Relaxed structures from a DFT study of a Ga vacancy near the interface of Al2O3 on GaN(0001)

They can include metastable forms and reference structures, such as a clean host or a free molecule. Learned potentials proposed many of the starting structures, and made any amorphous part.

A periodic cell (Al52Ga74H4N75O79, charge +1, net moment 2 μB), relaxed in r2SCAN:
284
Lattice="11.4785 0 0 -0.4415 11.47 0 -0.3313 -0.3754 23.6772" pbc="T T T"
N 0.783 10.068 0.047
N 8.723 2.426 0.115
N 2.509 3.981 0.078
N 10.934 4.764 0.118
N 7.835 5.479 0.07
N 0.317 1.659 0.194
N 4.732 6.237 0.189
N 6.943 8.513 0.196
N 3.901 9.337 0.226
N 6.523 0.127 0.271
N 1.673 7.044 0.266
N 10.022 7.82 0.316
N 9.133 10.852 0.313
Ga 5.147 1.453 0.676
Ga 2.142 2.168 0.692
Ga 7.338 3.707 0.67
Ga 10.458 2.986 0.763
Ga 4.294 4.44 0.751
Ga 1.205 5.218 0.789
Ga 9.562 5.983 0.801
Ga 6.522 6.713 0.815
Ga 3.472 7.54 0.841
Ga 0.326 8.339 0.835
Ga 2.533 10.604 0.751
Ga 10.949 11.31 0.805
Ga 8.285 0.706 0.865
Ga 8.653 9.051 0.93
Ga 5.664 9.784 0.883
N 5.178 1.402 2.675
N 2.094 2.166 2.668
N 10.486 2.947 2.72
N 7.382 3.689 2.664
N 4.281 4.451 2.722
N 1.208 5.239 2.733
N 9.599 5.999 2.747
N 2.533 10.593 2.722
N 8.274 0.66 2.795
N 6.463 6.722 2.826
N 3.423 7.525 2.79
N 0.334 8.314 2.773
N 5.661 9.789 2.845
N 10.93 11.342 2.752
N 8.666 9.041 2.881
Ga 3.42 0.912 3.34
Ga 5.631 3.184 3.316
Ga 2.515 3.94 3.345
Ga 7.829 5.455 3.344
Ga 6.501 0.151 3.386
Ga 0.335 1.672 3.355
Ga 8.714 2.457 3.371
Ga 10.924 4.726 3.377
Ga 1.641 7.016 3.381
Ga 10.048 7.776 3.397
Ga 3.855 9.327 3.382
Ga 0.784 10.092 3.404
Ga 9.157 10.852 3.412
Ga 4.692 6.206 3.473
Ga 6.924 8.457 3.511
N 8.026 5.343 5.237
N 6.512 0.151 5.341
N 3.425 0.914 5.302
N 0.344 1.681 5.316
N 8.735 2.433 5.331
N 5.625 3.248 5.278
N 2.532 3.968 5.302
N 10.957 4.729 5.331
N 1.645 7.024 5.329
N 3.871 9.303 5.336
N 0.783 10.098 5.35
N 10.074 7.802 5.351
N 9.17 10.854 5.364
N 6.935 8.421 5.622
Ga 4.305 4.601 5.823
Ga 5.172 1.46 5.945
Ga 7.392 3.707 5.946
Ga 3.432 7.492 5.893
Ga -0.085 -0.085 5.998
Ga 8.285 0.665 5.982
Ga 2.107 2.192 5.968
Ga 10.504 2.954 5.971
Ga 1.225 5.24 5.974
Ga 9.649 6.023 5.965
Ga 0.359 8.319 5.994
Ga 8.816 9.084 6.041
Ga 5.585 9.873 6.03
Ga 2.539 10.613 5.979
N 6.787 7.142 6.24
N 6.612 7.039 7.649
N 4.348 4.589 7.786
N 3.446 7.604 7.844
N 8.301 0.703 7.931
N 5.178 1.501 7.887
N 2.118 2.236 7.926
N 10.53 2.977 7.932
N 7.419 3.788 7.884
N 1.231 5.283 7.942
N 9.639 6.062 7.905
N 0.371 8.337 7.943
N 5.623 9.957 7.949
N 2.542 10.655 7.921
N -0.052 -0.061 7.951
N 8.818 9.146 7.964
Ga 4.796 6.363 8.397
Ga 8.751 2.493 8.539
Ga 5.638 3.288 8.472
Ga 2.599 4.02 8.509
Ga 7.877 5.574 8.48
Ga 7.02 8.77 8.539
Ga 3.862 9.395 8.544
Ga 6.513 0.278 8.579
Ga 3.432 0.962 8.583
Ga 0.371 1.707 8.629
Ga 10.924 4.768 8.575
Ga 1.695 7.072 8.561
Ga 10.101 7.816 8.61
Ga 0.803 10.111 8.622
Ga 9.228 10.944 8.608
N 4.84 6.375 10.321
N 5.643 3.297 10.395
N 7.824 5.592 10.445
N 7.014 8.718 10.444
N 6.498 0.298 10.517
N 3.413 0.957 10.533
N 8.752 2.499 10.47
N 2.631 4.02 10.472
N 10.892 4.776 10.541
N 1.727 7.058 10.541
N 10.095 7.788 10.549
N 3.866 9.406 10.474
N 9.236 10.936 10.546
N 0.366 1.675 10.62
N 0.816 10.051 10.581
Ga 7.402 3.77 11.022
Ga 4.406 4.611 11.029
Ga 1.245 5.246 10.994
Ga 10.49 2.962 11.141
Ga 6.542 6.917 11.052
Ga 3.521 7.613 11.06
Ga 8.806 9.153 11.106
Ga 5.641 9.967 11.063
Ga 8.292 0.722 11.187
Ga 5.153 1.571 11.166
Ga 2.146 2.256 11.194
Ga 2.551 10.645 11.212
Ga -0.044 -0.157 11.313
Ga 9.551 6.052 11.258
Ga 0.37 8.267 11.262
H 8.325 0.685 12.718
O 7.327 3.418 12.848
O 1.109 5.057 12.822
O 6.615 7.408 12.813
O 4.794 1.988 12.931
O 4.788 4.816 12.871
O 3.913 7.509 12.854
O 9.096 8.99 12.927
O 5.354 10.007 12.873
O 1.849 2.491 13.028
O 10.402 3.025 13.07
O 9.045 6.144 13.109
O -0.227 10.739 13.099
O 2.574 10.851 13.092
O 0.244 7.879 13.159
Al 5.616 3.352 13.726
Al 8.168 7.691 13.662
Al 0.515 3.617 13.786
Al 5.319 8.387 13.799
Al 8.727 2.915 13.872
Al 4.036 6.076 13.904
Al 0.846 6.4 13.936
Al 4.181 10.89 13.937
Al 10.591 9.232 14.077
Al 1.148 11.165 14.322
Al 2.857 2.431 14.511
O 8.657 1.344 14.748
O 2.441 6.22 14.746
O -0.28 5.243 14.817
O 6.98 8.629 14.844
Al 9.347 5.74 14.901
O 5.533 0.485 14.998
O 4.125 3.651 14.972
O 5.101 6.867 15.037
O 4.267 9.42 14.965
O 9.649 7.626 15.092
O 0.423 0.803 15.185
O 3.044 0.772 15.21
O 6.656 2.99 15.203
O 8.981 4.025 15.173
O 0.717 9.641 15.236
O 9.452 10.262 15.222
O 1.369 3.166 15.347
Al 10.15 0.522 15.376
Al 7.024 1.185 15.582
O 7.537 5.949 15.643
Al 7.968 9.65 15.941
Al 6.51 7.326 16.12
Al 7.463 4.229 16.278
Al 4.499 0.853 16.491
Al 2.429 6.511 16.497
Al 0.632 2.003 16.638
Al -0.144 5.088 16.628
O 7.248 11.098 16.552
Al 4.336 3.984 16.714
Al 4.081 9.168 16.658
O 10.326 1.479 16.84
O 2.6 8.23 16.838
O 0.743 6.547 16.858
Al 0.974 9.084 16.89
O 9.737 5.827 16.963
Al 9.62 7.611 17.018
O 7.972 8.277 17.077
O 6.148 1.451 17.198
O 3.809 2.384 17.26
O 5.332 8.054 17.345
O 5.917 4.533 17.356
O 3.214 5.225 17.409
O 10.76 8.905 17.437
O 0.034 3.589 17.514
O 3.979 10.764 17.454
O 8.495 3.823 17.769
Al 9.523 2.446 18.04
Al 7.127 0.36 18.075
O 1.516 1.403 18.126
O 1.549 9.847 18.479
Al 9.051 5.361 18.7
O 8.477 1.17 18.767
Al 3.274 2.312 18.947
O 9.689 7.223 19.009
Al 5.066 7.672 19.06
Al 10.258 9.301 19.119
Al 1.522 -0.027 19.207
Al 5.879 4.63 19.186
O 5.895 10.788 19.257
O -0.643 11.022 19.301
Al 0.299 3.471 19.385
O 2.129 3.677 19.364
Al 2.914 5.322 19.379
O 4.637 6.005 19.422
O 3.738 8.805 19.424
O 8.669 10.111 19.387
Al 4.08 10.645 19.362
O 10.545 2.199 19.5
O 10.684 4.956 19.476
O 1.652 6.64 19.458
O 3.388 0.597 19.604
Al 9.849 0.493 19.693
O 4.797 3.262 19.663
O 7.519 5.2 19.709
Al 1.935 8.443 19.661
Al -0.214 6.667 19.837
Al 7.095 9.682 19.891
O 6.48 8.088 19.956
O 0.102 8.507 20.095
O 1.568 -0.294 21.141
O 6.712 2.064 21.349
O 0.52 3.611 21.313
O 3.028 5.133 21.313
O 3.967 10.606 21.339
O 9.311 0.612 21.429
Al 5.22 2.922 21.541
O 5.787 4.754 21.549
O 2.033 8.636 21.488
O 3.394 2.273 21.561
O 8.934 3.842 21.594
O 10.767 6.315 21.578
Al 3.154 0.443 21.676
Al 7.579 5.116 21.652
O 8.001 6.903 21.749
O 7.218 9.741 21.668
O 4.816 7.627 21.772
O 10.011 9.249 21.765
Al 0.463 9.577 21.77
Al 8.326 2.112 21.904
Al 2.221 3.63 21.859
Al 10.587 4.506 21.906
Al 6.612 8.049 21.912
Al 4.463 5.88 21.999
Al 3.655 8.991 22.038
Al 9.607 7.517 22.163
Al 8.747 10.459 22.164
H -0.038 1.258 22.849
H 6.226 -0.305 22.928
H 1.352 6.706 22.922
N 3.08 0.485 23.657
N 5.243 2.836 23.661

A periodic cell (Al52Ga74H4N75O79, charge -3), relaxed in r2SCAN:
284
Lattice="11.4785 0 0 -0.4415 11.47 0 -0.3313 -0.3754 23.6772" pbc="T T T"
N 7.869 5.499 0.018
N 0.797 10.09 0.031
N 8.749 2.455 0.106
N 2.526 4.005 0.079
N 10.964 4.783 0.129
N 6.967 8.556 0.135
N 6.546 0.175 0.228
N 0.339 1.689 0.199
N 4.753 6.266 0.155
N 1.687 7.061 0.244
N 3.911 9.369 0.182
N 10.054 7.837 0.272
N 9.16 10.891 0.278
Ga 5.168 1.487 0.693
Ga 2.161 2.197 0.727
Ga 7.36 3.742 0.692
Ga 10.475 3.011 0.798
Ga 4.32 4.471 0.765
Ga 1.231 5.246 0.831
Ga 9.579 6.009 0.818
Ga 6.561 6.753 0.799
Ga 3.487 7.573 0.832
Ga 0.346 8.355 0.848
Ga 5.677 9.827 0.847
Ga 2.551 10.627 0.762
Ga 10.967 11.337 0.819
Ga 8.304 0.732 0.873
Ga 8.685 9.079 0.9
N 5.184 1.442 2.663
N 2.11 2.208 2.68
N 10.496 2.978 2.734
N 7.39 3.723 2.652
N 4.312 4.484 2.693
N 9.621 6.025 2.735
N 6.533 6.786 2.72
N 3.436 7.577 2.738
N 2.536 10.63 2.71
N 10.949 11.378 2.747
N 8.287 0.69 2.785
N 1.233 5.268 2.755
N 0.357 8.335 2.769
N 8.726 9.086 2.796
N 5.645 9.855 2.755
Ga 5.643 3.225 3.348
Ga 6.505 0.172 3.397
Ga 3.433 0.942 3.36
Ga 0.348 1.703 3.38
Ga 8.71 2.494 3.406
Ga 2.567 3.99 3.392
Ga 10.933 4.766 3.419
Ga 7.832 5.509 3.43
Ga 4.778 6.282 3.428
Ga 1.69 7.052 3.422
Ga 10.051 7.803 3.409
Ga 3.876 9.355 3.387
Ga 0.793 10.113 3.418
Ga 9.166 10.867 3.431
Ga 6.949 8.544 3.498
N 6.488 0.213 5.333
N 3.414 0.936 5.313
N 0.341 1.694 5.328
N 8.734 2.427 5.347
N 5.635 3.226 5.295
N 2.534 3.954 5.335
N 7.969 5.39 5.266
N 4.583 6.249 5.263
N 10.053 7.812 5.345
N 6.989 8.746 5.33
N 3.852 9.369 5.326
N 10.976 4.748 5.357
N 1.629 7.066 5.356
N 0.779 10.112 5.355
N 9.204 10.885 5.363
Ga 7.402 3.776 5.948
Ga 4.338 4.546 5.921
Ga 3.461 7.55 5.939
Ga 11.382 -0.08 5.994
Ga 8.275 0.655 5.965
Ga 5.18 1.471 5.956
Ga 2.094 2.202 5.978
Ga 10.488 2.975 5.97
Ga 1.245 5.267 5.979
Ga 9.56 6.019 5.955
Ga 0.318 8.32 5.99
Ga 8.691 9.064 5.973
Ga 5.647 9.845 5.959
Ga 2.545 10.623 5.977
N 8.278 0.665 7.935
N 5.16 1.464 7.913
N 2.085 2.199 7.949
N 10.506 2.953 7.947
N 7.403 3.728 7.92
N 4.307 4.508 7.882
N 9.613 6.02 7.923
N 3.407 7.585 7.905
N 8.768 9.102 7.938
N 5.612 9.907 7.925
N 2.522 10.632 7.934
N -0.083 -0.092 7.957
N 1.216 5.261 7.967
N 0.332 8.317 7.953
N 6.54 6.832 8.167
Ga 4.79 6.319 8.437
Ga 8.719 2.455 8.535
Ga 5.626 3.25 8.512
Ga 2.575 3.987 8.527
Ga 7.816 5.551 8.508
Ga 6.962 8.604 8.469
Ga 3.862 9.357 8.531
Ga 6.491 0.209 8.564
Ga 3.417 0.932 8.576
Ga 0.333 1.672 8.613
Ga 10.898 4.756 8.561
Ga 1.674 7.061 8.56
Ga 10.042 7.787 8.572
Ga 0.779 10.083 8.602
Ga 9.18 10.876 8.571
N 4.717 6.319 10.42
N 6.455 0.281 10.539
N 3.383 0.924 10.547
N 8.727 2.452 10.493
N 5.609 3.257 10.466
N 2.585 3.972 10.502
N 7.82 5.513 10.545
N 10.051 7.758 10.547
N 6.984 8.732 10.46
N 3.84 9.378 10.489
N 9.209 10.901 10.533
N 0.324 1.633 10.62
N 10.872 4.744 10.561
N 1.673 7.032 10.565
N 0.788 10.021 10.578
Ga 6.491 6.893 10.922
Ga 7.381 3.728 11.049
Ga 1.216 5.216 10.991
Ga 10.463 2.932 11.127
Ga 4.356 4.578 11.064
Ga 3.467 7.587 11.082
Ga 8.755 9.124 11.077
Ga 5.62 9.939 11.062
Ga 8.264 0.674 11.178
Ga 5.104 1.543 11.194
Ga 2.097 2.214 11.156
Ga 0.32 8.235 11.233
Ga 2.527 10.605 11.191
Ga 9.517 6.018 11.25
Ga -0.524 11.269 11.285
H 8.308 0.61 12.716
O 1.12 5.008 12.841
O 6.515 7.384 12.768
O 7.296 3.34 12.889
O 4.754 4.793 12.93
O 3.819 7.528 12.91
O 9.051 8.95 12.926
O 5.298 10.01 12.889
O 4.656 2.011 13.01
O 1.829 2.413 13.004
O 10.408 2.997 13.09
O -0.269 10.679 13.091
O 2.538 10.827 13.088
O 9.008 6.146 13.152
O 0.215 7.841 13.163
Al 8.062 7.659 13.572
Al 5.605 3.353 13.759
Al 0.555 3.545 13.772
Al 5.263 8.382 13.77
Al 8.74 2.911 13.877
Al 4.005 6.079 13.914
Al 0.833 6.364 13.923
Al 4.132 10.889 13.965
Al 10.546 9.158 14.06
Al 1.116 11.112 14.273
Al 2.976 2.358 14.38
O 8.667 1.344 14.76
O -0.289 5.249 14.84
O 2.409 6.199 14.779
O 6.965 8.602 14.826
Al 9.34 5.766 14.908
O 5.555 0.471 14.995
O 4.14 3.615 15.014
O 4.241 9.415 14.988
O 0.435 0.774 15.142
O 5.071 6.86 15.058
O 9.706 7.635 15.133
O 3.094 0.727 15.195
O 6.651 2.981 15.244
O 8.973 4.036 15.175
O 0.728 9.623 15.239
O 9.448 10.245 15.208
Al 10.164 0.498 15.344
O 1.427 3.114 15.317
Al 7.035 1.178 15.581
O 7.52 5.942 15.665
Al 7.966 9.626 15.909
Al 6.493 7.319 16.108
Al 7.469 4.223 16.294
Al 4.512 0.843 16.494
Al 2.407 6.483 16.523
O 7.255 11.075 16.538
Al 0.675 1.972 16.586
Al -0.174 5.068 16.632
Al 4.349 3.96 16.735
Al 4.066 9.151 16.673
O 10.36 1.432 16.816
O 2.58 8.209 16.863
Al 0.982 9.118 16.896
O 9.718 5.834 16.969
O 0.744 6.476 16.962
Al 9.633 7.624 17.018
O 7.974 8.275 17.067
O 6.164 1.427 17.204
O 3.837 2.362 17.301
O 5.333 8.052 17.347
O 5.93 4.517 17.388
O 3.24 5.217 17.422
O 10.779 8.916 17.45
O 0 3.542 17.478
O 3.987 10.754 17.457
O 8.524 3.81 17.768
Al 9.599 2.456 17.996
Al 7.17 0.352 18.061
O 1.509 1.371 18.085
O 1.569 9.864 18.478
O 8.52 1.184 18.724
Al 9.068 5.361 18.692
Al 3.338 2.328 18.994
O 9.705 7.239 19.007
Al 5.08 7.678 19.065
Al 10.271 9.297 19.136
Al 1.538 -0.014 19.202
Al 5.906 4.642 19.221
O 5.918 10.799 19.247
O 2.144 3.673 19.324
O 8.68 10.126 19.329
O -0.624 11.017 19.324
Al 0.324 3.476 19.37
O 10.731 4.97 19.404
Al 2.941 5.317 19.377
O 4.657 6.014 19.416
O 3.756 8.819 19.406
Al 4.099 10.659 19.359
O 10.582 2.198 19.487
O 1.698 6.644 19.476
O 3.402 0.606 19.589
Al 9.87 0.506 19.672
O 4.821 3.273 19.681
O 7.554 5.21 19.701
Al 1.955 8.451 19.652
Al -0.181 6.666 19.805
O 6.51 8.096 19.926
Al 7.121 9.687 19.863
O 0.132 8.497 20.074
O 1.589 -0.273 21.134
O 6.75 2.099 21.322
O 0.546 3.64 21.293
O 3.062 5.122 21.293
O 3.984 10.626 21.315
O 9.323 0.63 21.397
O 3.397 2.285 21.531
O 5.818 4.782 21.507
O 10.784 6.309 21.538
O 2.054 8.666 21.464
Al 5.255 2.942 21.583
O 8.982 3.857 21.57
O 7.25 9.762 21.625
Al 3.167 0.459 21.698
Al 7.617 5.136 21.673
O 8.031 6.929 21.708
O 4.832 7.647 21.721
O 10.028 9.269 21.708
Al 0.487 9.601 21.777
Al 8.356 2.138 21.91
Al 2.238 3.644 21.886
Al 10.621 4.516 21.944
Al 6.639 8.072 21.9
Al 4.486 5.899 21.989
Al 3.675 9.01 22.024
Al 9.638 7.527 22.137
Al 8.769 10.483 22.149
H 6.254 -0.227 22.885
H -0.015 1.295 22.856
H 1.346 6.704 22.902
N 5.264 2.866 23.623
N 3.096 0.514 23.651

A periodic cell (Al52Ga74H4N75O79, charge -2, net moment 1 μB), relaxed in r2SCAN:
284
Lattice="11.4785 0 0 -0.4415 11.47 0 -0.3313 -0.3754 23.6772" pbc="T T T"
N 7.867 5.493 0.019
N 0.795 10.087 0.033
N 8.746 2.451 0.105
N 2.524 4.001 0.078
N 10.96 4.78 0.125
N 6.964 8.55 0.142
N 6.543 0.17 0.232
N 0.337 1.684 0.197
N 4.75 6.261 0.153
N 1.684 7.058 0.242
N 3.909 9.367 0.183
N 10.05 7.834 0.278
N 9.156 10.885 0.283
Ga 5.164 1.483 0.685
Ga 2.159 2.194 0.72
Ga 7.358 3.735 0.683
Ga 10.474 3.007 0.789
Ga 4.316 4.465 0.757
Ga 1.228 5.242 0.822
Ga 9.579 6.003 0.81
Ga 6.557 6.741 0.782
Ga 3.483 7.569 0.823
Ga 0.345 8.352 0.843
Ga 5.673 9.823 0.838
Ga 2.548 10.625 0.756
Ga 10.966 11.334 0.812
Ga 8.303 0.731 0.866
Ga 8.685 9.075 0.893
N 7.392 3.718 2.65
N 5.185 1.434 2.663
N 2.11 2.201 2.678
N 10.498 2.974 2.729
N 4.311 4.477 2.69
N 1.234 5.263 2.75
N 9.623 6.02 2.732
N 6.529 6.769 2.717
N 3.434 7.572 2.734
N 2.538 10.624 2.71
N 10.948 11.371 2.746
N 8.287 0.687 2.784
N 0.355 8.331 2.768
N 8.717 9.08 2.804
N 5.65 9.844 2.762
Ga 5.644 3.22 3.341
Ga 6.506 0.173 3.383
Ga 3.432 0.937 3.355
Ga 0.349 1.7 3.374
Ga 8.715 2.492 3.396
Ga 2.564 3.982 3.385
Ga 10.938 4.758 3.411
Ga 7.842 5.494 3.415
Ga 4.763 6.269 3.416
Ga 1.686 7.045 3.414
Ga 10.056 7.794 3.402
Ga 6.944 8.517 3.417
Ga 3.868 9.347 3.381
Ga 0.793 10.108 3.413
Ga 9.169 10.87 3.416
N 6.504 0.182 5.328
N 3.42 0.931 5.31
N 0.341 1.685 5.325
N 8.737 2.435 5.341
N 5.644 3.217 5.291
N 2.542 3.955 5.33
N 7.967 5.414 5.259
N 4.607 6.26 5.259
N 10.062 7.805 5.344
N 7.008 8.793 5.303
N 3.848 9.361 5.325
N 10.979 4.743 5.352
N 1.633 7.058 5.351
N 0.776 10.107 5.353
N 9.186 10.87 5.358
Ga 7.404 3.788 5.945
Ga 4.345 4.547 5.917
Ga 3.455 7.538 5.943
Ga 11.385 -0.084 5.998
Ga 8.282 0.669 5.972
Ga 5.182 1.466 5.954
Ga 2.099 2.2 5.977
Ga 10.496 2.971 5.973
Ga 1.249 5.259 5.981
Ga 9.576 6.009 5.957
Ga 0.333 8.314 5.995
Ga 8.762 9.066 6.008
Ga 5.592 9.869 5.993
Ga 2.537 10.624 5.98
N 8.288 0.67 7.93
N 5.17 1.462 7.905
N 2.094 2.202 7.944
N 10.515 2.953 7.945
N 7.412 3.74 7.909
N 4.316 4.516 7.875
N 9.621 6.024 7.92
N 3.415 7.585 7.904
N 8.775 9.103 7.946
N 5.62 9.902 7.928
N 2.528 10.634 7.932
N -0.076 -0.09 7.956
N 1.223 5.262 7.965
N 0.341 8.318 7.953
N 6.554 6.854 8.06
Ga 4.81 6.327 8.429
Ga 8.726 2.466 8.534
Ga 5.636 3.254 8.502
Ga 2.585 3.989 8.53
Ga 7.819 5.566 8.502
Ga 6.971 8.606 8.503
Ga 3.859 9.358 8.542
Ga 6.503 0.215 8.564
Ga 3.423 0.937 8.581
Ga 0.345 1.677 8.621
Ga 10.905 4.755 8.565
Ga 1.683 7.059 8.565
Ga 10.058 7.783 8.586
Ga 0.786 10.085 8.611
Ga 9.191 10.886 8.583
N 5.624 3.262 10.445
N 4.751 6.326 10.408
N 6.476 0.272 10.521
N 3.395 0.93 10.545
N 8.736 2.458 10.486
N 2.597 3.977 10.503
N 7.823 5.529 10.529
N 6.994 8.717 10.468
N 3.849 9.383 10.491
N 9.219 10.902 10.535
N 0.341 1.64 10.628
N 10.878 4.747 10.556
N 1.687 7.035 10.565
N 10.064 7.762 10.55
N 0.798 10.026 10.583
Ga 7.389 3.736 11.043
Ga 1.224 5.219 10.991
Ga 6.505 6.888 10.984
Ga 10.47 2.936 11.129
Ga 4.372 4.578 11.056
Ga 3.484 7.587 11.077
Ga 8.769 9.125 11.088
Ga 5.631 9.939 11.062
Ga 8.275 0.68 11.177
Ga 5.133 1.539 11.178
Ga 2.117 2.221 11.183
Ga 0.334 8.24 11.243
Ga 2.536 10.616 11.201
Ga 9.525 6.02 11.255
Ga -0.512 11.277 11.293
H 8.312 0.621 12.713
O 1.107 5.024 12.835
O 6.549 7.383 12.799
O 7.306 3.363 12.88
O 4.752 4.781 12.924
O 3.848 7.523 12.898
O 9.065 8.963 12.929
O 5.325 10.009 12.885
O 4.75 1.954 12.971
O 1.835 2.445 13.032
O 10.399 3.004 13.085
O 9.023 6.143 13.144
O -0.257 10.699 13.096
O 2.55 10.842 13.097
O 0.222 7.856 13.168
Al 8.101 7.667 13.611
Al 5.6 3.326 13.743
Al 0.523 3.578 13.777
Al 5.28 8.383 13.781
Al 8.73 2.91 13.875
Al 4.014 6.076 13.909
Al 0.834 6.376 13.926
Al 4.158 10.897 13.942
Al 10.558 9.184 14.064
Al 1.124 11.136 14.291
Al 2.877 2.394 14.486
O 8.651 1.342 14.757
O -0.291 5.245 14.831
O 2.416 6.201 14.769
O 6.964 8.611 14.839
Al 9.338 5.753 14.907
O 5.532 0.471 15.014
O 4.122 3.599 15.009
O 4.245 9.42 14.975
O 5.074 6.858 15.059
O 9.677 7.632 15.119
O 0.415 0.791 15.151
O 3.047 0.752 15.226
O 6.642 2.983 15.237
O 8.973 4.027 15.178
O 0.72 9.638 15.242
O 9.443 10.247 15.215
O 1.375 3.142 15.347
Al 10.144 0.503 15.352
Al 7.019 1.181 15.587
O 7.522 5.942 15.661
Al 7.96 9.634 15.925
Al 6.494 7.319 16.113
Al 7.463 4.223 16.291
Al 4.494 0.845 16.501
Al 2.411 6.486 16.515
O 7.247 11.085 16.547
Al 0.636 1.968 16.613
Al -0.171 5.058 16.629
Al 4.349 3.962 16.732
Al 4.064 9.155 16.661
O 10.332 1.425 16.834
O 0.747 6.468 16.945
O 2.577 8.214 16.852
Al 0.98 9.124 16.896
O 9.722 5.83 16.964
Al 9.626 7.619 17.016
O 7.971 8.275 17.075
O 6.149 1.436 17.21
O 3.821 2.369 17.3
O 5.327 8.055 17.346
O 5.926 4.521 17.383
O 3.239 5.219 17.417
O 10.776 8.907 17.444
O -0.024 3.539 17.493
O 3.976 10.752 17.458
O 8.511 3.814 17.77
Al 9.577 2.457 18.013
Al 7.153 0.361 18.07
O 1.494 1.376 18.098
O 1.562 9.863 18.48
O 8.501 1.186 18.745
Al 9.064 5.361 18.691
Al 3.327 2.33 18.995
O 9.7 7.234 19.005
Al 5.073 7.679 19.062
Al 10.265 9.294 19.129
Al 1.529 -0.015 19.207
Al 5.9 4.642 19.215
O 5.906 10.796 19.248
O 2.135 3.676 19.327
O 8.674 10.123 19.336
O -0.632 11.013 19.322
Al 0.313 3.47 19.377
O 10.719 4.965 19.42
Al 2.932 5.319 19.373
O 4.651 6.014 19.419
O 3.748 8.815 19.414
Al 4.089 10.656 19.357
O 10.569 2.195 19.499
O 1.687 6.644 19.471
O 3.394 0.605 19.591
Al 9.861 0.5 19.675
O 4.816 3.273 19.679
O 7.547 5.211 19.703
Al 1.947 8.449 19.654
Al -0.188 6.664 19.808
O 6.502 8.094 19.929
Al 7.112 9.687 19.864
O 0.122 8.498 20.077
O 1.581 -0.275 21.137
O 6.742 2.092 21.327
O 0.541 3.632 21.298
O 3.052 5.124 21.294
O 3.977 10.624 21.317
O 9.32 0.625 21.404
O 3.395 2.284 21.533
O 5.812 4.777 21.512
O 10.782 6.31 21.545
O 2.045 8.661 21.468
Al 5.249 2.939 21.575
O 8.974 3.854 21.571
O 7.243 9.759 21.63
Al 3.163 0.458 21.691
Al 7.611 5.132 21.664
O 8.025 6.925 21.713
O 4.829 7.645 21.729
O 10.024 9.265 21.72
Al 0.479 9.596 21.773
Al 8.352 2.133 21.903
Al 2.233 3.642 21.88
Al 10.614 4.514 21.934
Al 6.633 8.068 21.895
Al 4.48 5.896 21.982
Al 3.669 9.008 22.018
Al 9.633 7.524 22.138
Al 8.764 10.478 22.149
H 6.251 -0.235 22.889
H -0.016 1.289 22.854
H 1.342 6.703 22.9
N 5.261 2.861 23.626
N 3.093 0.511 23.651
